Relaxed structures from a DFT study of Mn on Ag's site at the coherent twin boundary on (111) in Ag (Fm-3m)

They can include metastable forms and reference structures, such as a clean host or a free molecule. Learned potentials proposed many of the starting structures, and made any amorphous part.

A guest at one site (Ag167Mn, net moment 4.5 μB), relaxed in r2SCAN:
168
Lattice="8.7081 -5.0276 0 0 10.0552 0 0 0 33.2044" pbc="T T T"
Ag 2.903 0.009 0.002
Ag 1.459 2.51 0.002
Ag 4.347 2.51 0.002
Ag 5.805 -3.352 2.359
Ag 1.459 -0.824 2.359
Ag 4.346 -0.824 2.359
Ag 7.257 -0.838 2.359
Ag 0.016 1.676 2.359
Mn 2.903 1.676 2.358
Ag 5.789 1.676 2.359
Ag 1.459 4.176 2.359
Ag 4.346 4.176 2.359
Ag 7.257 4.19 2.359
Ag 0 6.703 2.359
Ag 2.903 6.704 2.359
Ag 7.257 -4.19 4.727
Ag 2.903 -1.676 4.73
Ag 5.805 -1.675 4.727
Ag 1.459 0.842 4.716
Ag 4.347 0.842 4.716
Ag 7.256 0.838 4.727
Ag 2.903 3.343 4.716
Ag 0 3.352 4.73
Ag 5.806 3.352 4.73
Ag 1.452 5.865 4.727
Ag 4.354 5.865 4.727
Ag 0 8.38 4.727
Ag 4.354 -2.513 7.103
Ag 7.257 -2.514 7.103
Ag 0 0 7.102
Ag 2.903 0.001 7.101
Ag 5.805 0 7.102
Ag 1.453 2.513 7.101
Ag 4.353 2.513 7.101
Ag 7.256 2.513 7.103
Ag 0.001 5.028 7.103
Ag 2.903 5.028 7.102
Ag 5.805 5.028 7.103
Ag 1.451 7.542 7.103
Ag 7.256 -4.189 9.478
Ag 2.903 -1.676 9.477
Ag 5.805 -1.676 9.478
Ag 1.451 0.838 9.477
Ag 4.354 0.838 9.477
Ag 7.257 0.838 9.478
Ag 0 3.352 9.477
Ag 2.903 3.352 9.477
Ag 5.805 3.352 9.477
Ag 1.451 5.866 9.478
Ag 4.354 5.866 9.478
Ag 0 8.379 9.478
Ag 5.805 -3.352 11.849
Ag 1.451 -0.838 11.848
Ag 4.354 -0.838 11.848
Ag 7.257 -0.838 11.847
Ag 0 1.676 11.848
Ag 2.903 1.676 11.848
Ag 5.805 1.676 11.848
Ag 1.451 4.19 11.848
Ag 4.354 4.19 11.848
Ag 7.257 4.19 11.847
Ag 0 6.703 11.849
Ag 2.903 6.703 11.847
Ag 4.354 -2.514 14.219
Ag 7.257 -2.514 14.219
Ag 0 0 14.219
Ag 2.903 0 14.219
Ag 5.805 0 14.219
Ag 1.452 2.514 14.219
Ag 4.354 2.514 14.219
Ag 7.257 2.514 14.219
Ag 0 5.027 14.219
Ag 2.903 5.027 14.219
Ag 5.806 5.027 14.219
Ag 1.452 7.541 14.219
Ag 7.257 -4.19 16.59
Ag 2.903 -1.676 16.59
Ag 5.805 -1.676 16.59
Ag 1.452 0.838 16.59
Ag 4.354 0.838 16.59
Ag 7.257 0.838 16.59
Ag 0 3.352 16.59
Ag 2.903 3.352 16.59
Ag 5.806 3.352 16.59
Ag 1.451 5.865 16.59
Ag 4.354 5.865 16.59
Ag 0 8.379 16.59
Ag 5.805 -3.352 18.961
Ag 1.451 -0.838 18.961
Ag 4.354 -0.838 18.961
Ag 7.257 -0.838 18.961
Ag 0 1.676 18.961
Ag 2.903 1.676 18.961
Ag 5.805 1.676 18.961
Ag 1.451 4.19 18.961
Ag 4.354 4.19 18.961
Ag 7.257 4.19 18.961
Ag 0 6.703 18.961
Ag 2.903 6.703 18.961
Ag 4.354 -2.514 21.332
Ag 7.257 -2.514 21.332
Ag 0 0 21.332
Ag 2.903 0 21.332
Ag 5.806 0 21.332
Ag 1.452 2.514 21.332
Ag 4.354 2.514 21.332
Ag 7.257 2.514 21.332
Ag 0 5.028 21.332
Ag 2.903 5.028 21.332
Ag 5.805 5.028 21.332
Ag 1.451 7.541 21.332
Ag 7.257 -4.19 23.708
Ag 2.903 -1.676 23.707
Ag 5.806 -1.676 23.708
Ag 1.452 0.838 23.707
Ag 4.354 0.838 23.707
Ag 7.257 0.838 23.708
Ag 0 3.352 23.707
Ag 2.903 3.351 23.707
Ag 5.805 3.352 23.707
Ag 1.452 5.866 23.708
Ag 4.354 5.866 23.708
Ag 0 8.379 23.708
Ag 4.354 -2.513 26.083
Ag 7.257 -2.514 26.083
Ag 0 0 26.082
Ag 2.903 0 26.083
Ag 5.805 0 26.082
Ag 1.451 2.514 26.083
Ag 4.354 2.514 26.083
Ag 7.256 2.513 26.083
Ag 0.001 5.027 26.083
Ag 2.903 5.027 26.082
Ag 5.805 5.027 26.083
Ag 1.451 7.542 26.083
Ag 5.805 -3.352 28.452
Ag 1.451 -0.838 28.455
Ag 4.354 -0.838 28.455
Ag 7.256 -0.838 28.452
Ag 0 1.676 28.455
Ag 2.903 1.676 28.453
Ag 5.805 1.676 28.455
Ag 1.451 4.19 28.455
Ag 4.354 4.19 28.455
Ag 7.257 4.19 28.452
Ag 0 6.703 28.452
Ag 2.903 6.703 28.452
Ag 7.257 -4.19 30.824
Ag 2.903 -1.676 30.825
Ag 5.805 -1.676 30.824
Ag 1.452 0.838 30.825
Ag 4.353 0.838 30.825
Ag 7.257 0.838 30.824
Ag 0 3.352 30.825
Ag 2.903 3.351 30.825
Ag 5.805 3.352 30.825
Ag 1.451 5.865 30.824
Ag 4.354 5.865 30.824
Ag 0 8.379 30.824
Ag 4.354 -2.513 33.195
Ag 7.257 -2.514 33.195
Ag 0 0 33.192
Ag 5.806 0 33.192
Ag 7.256 2.514 33.195
Ag 0 5.027 33.195
Ag 2.903 5.028 33.192
Ag 5.805 5.027 33.195
Ag 1.452 7.542 33.195

A guest at one site (Ag167Mn, net moment 4.5 μB), relaxed in r2SCAN:
168
Lattice="8.7081 -5.0276 0 0 10.0552 0 0 0 33.2044" pbc="T T T"
Ag 5.806 -3.352 2.362
Ag 1.451 -0.837 2.363
Ag 4.354 -0.838 2.36
Ag 7.257 -0.838 2.36
Ag 0 1.675 2.363
Ag 2.902 1.676 2.362
Ag 5.806 1.676 2.36
Ag 1.451 4.189 2.36
Ag 4.355 4.19 2.36
Ag 7.258 4.19 2.363
Ag 0 6.704 2.362
Ag 2.902 6.704 2.36
Ag 7.264 -4.194 4.744
Ag 2.903 -1.676 4.731
Ag 5.805 -1.676 4.73
Ag 1.444 0.833 4.744
Ag 4.354 0.838 4.73
Ag 7.257 0.838 4.73
Ag 0 3.352 4.731
Ag 2.903 3.351 4.73
Ag 5.805 3.352 4.731
Ag 1.451 5.865 4.73
Ag 4.354 5.866 4.73
Ag 0 8.388 4.744
Ag 4.355 -2.514 7.104
Ag 7.265 -2.527 7.104
Mn 0 0 7.104
Ag 2.887 0 7.104
Ag 5.805 0 7.104
Ag 1.443 2.5 7.104
Ag 4.353 2.513 7.104
Ag 7.265 2.528 7.104
Ag 0 5.028 7.104
Ag 2.903 5.028 7.104
Ag 5.821 5.028 7.104
Ag 1.444 7.555 7.104
Ag 7.264 -4.194 9.464
Ag 2.903 -1.676 9.478
Ag 5.805 -1.676 9.478
Ag 1.444 0.833 9.464
Ag 4.354 0.838 9.478
Ag 7.257 0.838 9.478
Ag 0 3.352 9.478
Ag 2.903 3.351 9.478
Ag 5.805 3.352 9.478
Ag 1.451 5.865 9.478
Ag 4.354 5.866 9.478
Ag 0 8.388 9.464
Ag 5.806 -3.352 11.847
Ag 1.451 -0.837 11.846
Ag 4.354 -0.838 11.848
Ag 7.257 -0.838 11.848
Ag 0 1.675 11.846
Ag 2.902 1.676 11.847
Ag 5.806 1.676 11.848
Ag 1.451 4.189 11.848
Ag 4.355 4.19 11.848
Ag 7.258 4.19 11.846
Ag 0 6.704 11.847
Ag 2.902 6.704 11.848
Ag 4.354 -2.514 14.22
Ag 7.257 -2.514 14.217
Ag 0 0 14.218
Ag 2.902 0 14.217
Ag 5.805 0 14.219
Ag 1.451 2.514 14.217
Ag 4.354 2.514 14.22
Ag 7.257 2.514 14.217
Ag 0 5.027 14.22
Ag 2.903 5.028 14.219
Ag 5.806 5.028 14.217
Ag 1.451 7.542 14.217
Ag 7.257 -4.19 16.588
Ag 2.902 -1.676 16.589
Ag 5.806 -1.676 16.589
Ag 1.451 0.838 16.588
Ag 4.353 0.837 16.589
Ag 7.257 0.839 16.589
Ag 0 3.351 16.589
Ag 2.902 3.351 16.589
Ag 5.806 3.352 16.589
Ag 1.451 5.866 16.589
Ag 4.355 5.865 16.589
Ag 0 8.379 16.588
Ag 5.805 -3.352 18.96
Ag 1.451 -0.838 18.96
Ag 4.354 -0.838 18.96
Ag 7.257 -0.838 18.96
Ag 0 1.676 18.96
Ag 2.903 1.676 18.96
Ag 5.805 1.676 18.96
Ag 1.451 4.19 18.96
Ag 4.354 4.189 18.96
Ag 7.257 4.19 18.96
Ag 0 6.704 18.96
Ag 2.903 6.704 18.96
Ag 4.354 -2.514 21.331
Ag 7.257 -2.514 21.331
Ag 0 0 21.332
Ag 2.903 0 21.331
Ag 5.805 0 21.33
Ag 1.451 2.514 21.331
Ag 4.354 2.514 21.331
Ag 7.257 2.514 21.331
Ag 0 5.028 21.331
Ag 2.903 5.028 21.33
Ag 5.805 5.027 21.331
Ag 1.452 7.541 21.331
Ag 7.256 -4.189 23.706
Ag 2.902 -1.676 23.706
Ag 5.806 -1.676 23.706
Ag 1.452 0.838 23.706
Ag 4.354 0.838 23.706
Ag 7.256 0.838 23.706
Ag 0 3.351 23.706
Ag 2.902 3.352 23.706
Ag 5.806 3.352 23.706
Ag 1.452 5.866 23.706
Ag 4.354 5.865 23.706
Ag 0 8.379 23.706
Ag 4.354 -2.514 26.081
Ag 7.257 -2.514 26.082
Ag 0 0 26.081
Ag 2.903 0 26.082
Ag 5.805 0 26.082
Ag 1.451 2.514 26.082
Ag 4.354 2.514 26.081
Ag 7.257 2.514 26.082
Ag 0 5.028 26.081
Ag 2.903 5.028 26.082
Ag 5.805 5.027 26.082
Ag 1.452 7.541 26.082
Ag 5.805 -3.352 28.452
Ag 1.451 -0.838 28.452
Ag 4.354 -0.838 28.453
Ag 7.257 -0.838 28.453
Ag 0 1.676 28.452
Ag 2.903 1.676 28.452
Ag 5.805 1.676 28.453
Ag 1.451 4.19 28.453
Ag 4.354 4.189 28.453
Ag 7.257 4.19 28.452
Ag 0 6.704 28.452
Ag 2.903 6.704 28.453
Ag 7.257 -4.19 30.824
Ag 2.902 -1.676 30.824
Ag 5.806 -1.676 30.824
Ag 1.451 0.838 30.824
Ag 4.353 0.837 30.824
Ag 7.257 0.839 30.824
Ag 0 3.351 30.824
Ag 2.902 3.351 30.824
Ag 5.806 3.352 30.824
Ag 1.451 5.866 30.824
Ag 4.355 5.865 30.824
Ag 0 8.379 30.824
Ag 4.354 -2.514 33.193
Ag 7.257 -2.514 33.196
Ag 0 0 33.195
Ag 2.902 0 33.196
Ag 5.805 0 33.194
Ag 1.451 2.514 33.196
Ag 4.354 2.514 33.193
Ag 7.257 2.514 33.196
Ag 0 5.027 33.193
Ag 2.903 5.028 33.194
Ag 5.806 5.028 33.196
Ag 1.451 7.542 33.196

A guest at one site (Ag167Mn, net moment 4.5 μB), relaxed in r2SCAN:
168
Lattice="8.7081 -5.0276 0 0 10.0552 0 0 0 33.2044" pbc="T T T"
Ag 5.806 -3.352 2.361
Ag 1.451 -0.829 2.373
Ag 4.354 -0.838 2.359
Ag 7.257 -0.839 2.361
Ag 0.008 1.672 2.373
Ag 2.895 1.672 2.373
Ag 5.805 1.676 2.361
Ag 1.451 4.19 2.359
Ag 4.354 4.189 2.361
Ag 7.256 4.189 2.359
Ag 0 6.704 2.361
Ag 2.902 6.704 2.361
Ag 7.273 -4.19 4.729
Ag 2.895 -1.662 4.729
Ag 5.806 -1.676 4.729
Mn 1.451 0.838 4.731
Ag 4.338 0.838 4.729
Ag 7.257 0.838 4.729
Ag 0.008 3.338 4.729
Ag 2.895 3.338 4.729
Ag 5.805 3.352 4.729
Ag 1.451 5.866 4.729
Ag 4.354 5.866 4.729
Ag 0.008 8.393 4.729
Ag 4.354 -2.513 7.102
Ag 7.257 -2.514 7.105
Ag 0.006 0.004 7.091
Ag 2.896 0.004 7.091
Ag 5.805 0 7.102
Ag 1.451 2.506 7.091
Ag 4.354 2.514 7.105
Ag 7.257 2.514 7.102
Ag 0.001 5.027 7.102
Ag 2.902 5.027 7.102
Ag 5.806 5.027 7.102
Ag 1.451 7.542 7.105
Ag 2.904 -1.675 9.478
Ag 5.805 -1.676 9.476
Ag 1.451 0.838 9.474
Ag 4.354 0.837 9.478
Ag 7.257 0.838 9.476
Ag 0.001 3.352 9.478
Ag 2.902 3.352 9.478
Ag 5.806 3.352 9.476
Ag 8.707 3.352 9.478
Ag 1.451 5.865 9.476
Ag 4.354 5.866 9.476
Ag 7.257 5.864 9.478
Ag 5.805 -3.351 11.848
Ag 1.451 -0.838 11.847
Ag 4.354 -0.838 11.848
Ag 7.256 -0.838 11.848
Ag 0 1.676 11.847
Ag 2.902 1.676 11.847
Ag 5.806 1.676 11.848
Ag 1.451 4.189 11.848
Ag 4.355 4.19 11.848
Ag 7.257 4.19 11.848
Ag 0 6.703 11.848
Ag 2.902 6.703 11.848
Ag 4.354 -2.514 14.219
Ag 7.257 -2.514 14.218
Ag 0 0 14.218
Ag 2.903 0 14.218
Ag 5.805 0 14.219
Ag 1.451 2.514 14.218
Ag 4.354 2.514 14.218
Ag 7.257 2.514 14.219
Ag 0 5.027 14.219
Ag 2.903 5.027 14.219
Ag 5.806 5.028 14.219
Ag 1.451 7.542 14.218
Ag 7.257 -4.19 16.59
Ag 2.903 -1.676 16.59
Ag 5.806 -1.676 16.589
Ag 1.451 0.838 16.589
Ag 4.354 0.838 16.59
Ag 7.257 0.838 16.589
Ag 0 3.352 16.59
Ag 2.903 3.352 16.59
Ag 5.805 3.352 16.589
Ag 1.451 5.866 16.589
Ag 4.354 5.866 16.589
Ag 0 8.379 16.59
Ag 5.805 -3.352 18.961
Ag 1.451 -0.838 18.961
Ag 4.354 -0.838 18.961
Ag 7.257 -0.838 18.961
Ag 0 1.676 18.961
Ag 2.902 1.676 18.961
Ag 5.805 1.676 18.961
Ag 1.451 4.19 18.961
Ag 4.354 4.19 18.961
Ag 7.257 4.19 18.961
Ag 0 6.703 18.961
Ag 2.903 6.703 18.961
Ag 4.354 -2.514 21.332
Ag 7.257 -2.514 21.332
Ag 0 0 21.331
Ag 2.903 0 21.331
Ag 5.805 0 21.332
Ag 1.451 2.514 21.331
Ag 4.354 2.514 21.332
Ag 7.257 2.514 21.332
Ag 0 5.028 21.332
Ag 2.903 5.028 21.332
Ag 5.805 5.028 21.332
Ag 1.451 7.542 21.332
Ag 7.257 -4.19 23.707
Ag 2.903 -1.676 23.707
Ag 5.806 -1.676 23.707
Ag 1.451 0.838 23.706
Ag 4.354 0.838 23.707
Ag 7.257 0.838 23.707
Ag 0 3.352 23.707
Ag 2.903 3.352 23.707
Ag 5.805 3.352 23.707
Ag 1.451 5.866 23.707
Ag 4.354 5.866 23.707
Ag 0 8.379 23.707
Ag 4.354 -2.514 26.082
Ag 7.257 -2.514 26.082
Ag 0 0 26.082
Ag 2.902 0 26.082
Ag 5.805 0 26.082
Ag 1.451 2.513 26.082
Ag 4.354 2.514 26.082
Ag 7.256 2.514 26.082
Ag 0 5.028 26.082
Ag 2.902 5.028 26.082
Ag 5.805 5.027 26.082
Ag 1.451 7.542 26.082
Ag 5.806 -3.352 28.453
Ag 1.451 -0.838 28.454
Ag 4.354 -0.838 28.453
Ag 7.257 -0.838 28.453
Ag 0 1.676 28.454
Ag 2.903 1.676 28.454
Ag 5.805 1.675 28.453
Ag 1.451 4.189 28.453
Ag 4.353 4.189 28.453
Ag 7.257 4.19 28.453
Ag 0 6.704 28.453
Ag 2.903 6.704 28.453
Ag 7.257 -4.19 30.825
Ag 2.903 -1.676 30.825
Ag 5.805 -1.676 30.822
Ag 1.451 0.838 30.824
Ag 4.354 0.838 30.825
Ag 7.257 0.838 30.823
Ag 0 3.352 30.825
Ag 2.903 3.352 30.825
Ag 5.806 3.352 30.822
Ag 1.451 5.865 30.822
Ag 4.354 5.866 30.823
Ag 0 8.379 30.825
Ag 4.354 -2.514 33.194
Ag 7.257 -2.514 33.195
Ag 0.001 0.001 33.196
Ag 2.902 0.001 33.196
Ag 5.805 0 33.194
Ag 1.451 2.513 33.196
Ag 4.354 2.514 33.195
Ag 7.257 2.514 33.194
Ag 0 5.027 33.194
Ag 2.903 5.027 33.194
Ag 5.806 5.028 33.194
Ag 1.451 7.542 33.195

A guest at one site (Ag167Mn, net moment 4.5 μB), relaxed in r2SCAN:
168
Lattice="8.7081 -5.0276 0 0 10.0552 0 0 0 33.2044" pbc="T T T"
Ag 1.444 -0.834 2.346
Ag 0 1.667 2.346
Ag 7.264 4.194 2.346
Ag 5.805 -3.352 2.359
Ag 4.354 -0.838 2.357
Ag 7.257 -0.838 2.357
Ag 2.903 1.676 2.359
Ag 5.805 1.676 2.357
Ag 1.451 4.189 2.357
Ag 4.355 4.189 2.357
Ag 0 6.703 2.359
Ag 2.903 6.704 2.357
Ag 7.258 -4.19 4.727
Ag 2.903 -1.676 4.727
Ag 5.806 -1.676 4.728
Ag 1.45 0.837 4.727
Ag 4.354 0.838 4.728
Ag 7.257 0.838 4.728
Ag 0 3.352 4.727
Ag 2.902 3.352 4.728
Ag 5.805 3.352 4.727
Ag 1.452 5.866 4.728
Ag 4.354 5.865 4.728
Ag 0 8.381 4.727
Ag 4.355 -2.514 7.104
Ag 7.257 -2.514 7.101
Ag 0 0 7.103
Ag 2.903 0 7.101
Ag 5.805 0 7.103
Ag 1.451 2.514 7.101
Ag 4.353 2.513 7.104
Ag 7.257 2.514 7.101
Ag 0 5.029 7.104
Ag 2.903 5.028 7.103
Ag 5.806 5.028 7.101
Ag 1.451 7.542 7.101
Ag 7.257 -4.19 9.477
Ag 2.903 -1.676 9.477
Ag 5.806 -1.676 9.478
Ag 1.451 0.838 9.477
Ag 4.354 0.837 9.478
Ag 7.257 0.839 9.478
Ag 0 3.352 9.477
Ag 2.902 3.352 9.478
Ag 5.805 3.352 9.477
Ag 1.452 5.866 9.478
Ag 4.355 5.865 9.478
Ag 0 8.379 9.477
Ag 5.805 -3.352 11.849
Ag 1.451 -0.838 11.848
Ag 4.354 -0.838 11.848
Ag 7.257 -0.838 11.848
Ag 0 1.676 11.848
Ag 2.903 1.676 11.849
Ag 5.805 1.676 11.848
Ag 1.451 4.19 11.848
Ag 4.354 4.189 11.848
Ag 7.257 4.19 11.848
Ag 0 6.704 11.849
Ag 2.903 6.704 11.848
Ag 4.354 -2.514 14.22
Ag 7.257 -2.514 14.219
Ag 0 0 14.22
Ag 2.903 0 14.219
Ag 5.805 0 14.219
Ag 1.451 2.514 14.219
Ag 4.354 2.514 14.22
Ag 7.257 2.514 14.219
Ag 0 5.028 14.22
Ag 2.903 5.028 14.219
Ag 5.805 5.028 14.219
Ag 1.451 7.541 14.219
Ag 7.256 -4.19 16.59
Ag 2.902 -1.676 16.591
Ag 5.805 -1.676 16.59
Ag 1.452 0.838 16.59
Ag 4.354 0.838 16.59
Ag 7.257 0.838 16.59
Ag 0 3.351 16.591
Ag 2.903 3.352 16.59
Ag 5.806 3.352 16.591
Ag 1.452 5.866 16.59
Ag 4.354 5.865 16.59
Ag 0 8.379 16.59
Ag 5.805 -3.351 18.961
Ag 1.451 -0.838 18.962
Ag 4.354 -0.838 18.962
Ag 7.257 -0.838 18.962
Ag 0 1.675 18.962
Ag 2.903 1.676 18.961
Ag 5.805 1.676 18.962
Ag 1.451 4.19 18.962
Ag 4.354 4.19 18.962
Ag 7.257 4.19 18.962
Ag 0 6.703 18.961
Ag 2.903 6.704 18.962
Ag 4.354 -2.514 21.333
Ag 7.257 -2.514 21.332
Ag 0 0 21.333
Ag 2.903 0 21.332
Ag 5.805 0 21.333
Ag 1.451 2.514 21.332
Ag 4.354 2.514 21.333
Ag 7.257 2.514 21.332
Ag 0 5.028 21.333
Ag 2.903 5.028 21.333
Ag 5.806 5.028 21.332
Ag 1.451 7.541 21.332
Ag 7.257 -4.19 23.709
Ag 2.902 -1.676 23.708
Ag 5.806 -1.676 23.708
Ag 1.452 0.838 23.709
Ag 4.354 0.838 23.708
Ag 7.257 0.838 23.708
Ag 0 3.351 23.708
Ag 2.902 3.351 23.708
Ag 5.806 3.352 23.708
Ag 1.451 5.866 23.708
Ag 4.355 5.865 23.708
Ag 0 8.379 23.709
Ag 4.353 -2.513 26.081
Ag 7.257 -2.514 26.084
Ag 0 0 26.083
Ag 2.903 0 26.084
Ag 5.805 0 26.082
Ag 1.451 2.514 26.084
Ag 4.355 2.514 26.081
Ag 7.257 2.514 26.084
Ag 0 5.027 26.081
Ag 2.903 5.028 26.082
Ag 5.805 5.028 26.084
Ag 1.451 7.542 26.084
Ag 5.805 -3.352 28.454
Ag 1.45 -0.837 28.454
Ag 4.354 -0.838 28.453
Ag 7.257 -0.838 28.453
Ag 0 1.675 28.454
Ag 2.903 1.676 28.454
Ag 5.806 1.676 28.453
Ag 1.452 4.189 28.453
Ag 4.354 4.19 28.453
Ag 7.258 4.19 28.454
Ag 0 6.703 28.454
Ag 2.902 6.704 28.453
Ag 7.264 -4.194 30.835
Ag 2.903 -1.676 30.822
Ag 5.805 -1.676 30.824
Ag 1.444 0.834 30.835
Ag 4.354 0.838 30.824
Ag 7.257 0.838 30.824
Ag 0 3.352 30.822
Ag 2.903 3.351 30.824
Ag 5.805 3.352 30.822
Ag 1.451 5.866 30.824
Ag 4.355 5.866 30.824
Ag 0 8.388 30.835
Ag 4.354 -2.514 33.193
Ag 7.265 -2.528 33.193
Mn 0 0 33.193
Ag 2.887 0 33.193
Ag 5.805 0 33.193
Ag 1.443 2.5 33.193
Ag 4.354 2.514 33.193
Ag 7.265 2.528 33.193
Ag 0 5.028 33.193
Ag 2.903 5.028 33.193
Ag 5.821 5.028 33.193
Ag 1.443 7.555 33.193
